Relaxed structures: Cu10Sb3 with Pd on 8 of 20 Cu sites

The cell and atoms relaxed within their starting symmetry. The learned potential PET-MAD chose the sites of any additives.

The crystal (Cu12Pd8Sb6), relaxed in r2SCAN:
{"group": "Pm", "cell": {"a": 9.921, "b": 4.484, "c": 10.088, "beta": 119.43}, "sites": [["Cu", "1a", 0.3327, 0, 0.6669], ["Cu", "1a", 0.4999, 0, 0.209], ["Cu", "1a", 0.7099, 0, 0.4995], ["Cu", "1a", 0.7913, 0, 0.2927], ["Cu", "1a", 0.8795, 0, 0.0446], ["Cu", "1a", 0.9573, 0, 0.8356], ["Cu", "1b", 0.0337, 0.5, 0.1558], ["Cu", "1b", 0.1153, 0.5, 0.9525], ["Cu", "1b", 0.2165, 0.5, 0.7097], ["Cu", "1b", 0.2999, 0.5, 0.5125], ["Cu", "1b", 0.5003, 0.5, 0.788], ["Cu", "1b", 0.5858, 0.5, 0.5653], ["Pd", "1a", 0.0212, 0, 0.5959], ["Pd", "1a", 0.1737, 0, 0.1248], ["Pd", "1a", 0.4179, 0, 0.4387], ["Pd", "1a", 0.578, 0, 0.9808], ["Pd", "1b", 0.4191, 0.5, 0.0185], ["Pd", "1b", 0.6654, 0.5, 0.3386], ["Pd", "1b", 0.817, 0.5, 0.8651], ["Pd", "1b", 0.9874, 0.5, 0.4049], ["Sb", "1a", 0.1087, 0, 0.3636], ["Sb", "1a", 0.258, 0, 0.8933], ["Sb", "1a", 0.6329, 0, 0.7382], ["Sb", "1b", 0.3635, 0.5, 0.262], ["Sb", "1b", 0.74, 0.5, 0.1095], ["Sb", "1b", 0.8953, 0.5, 0.6342]]}
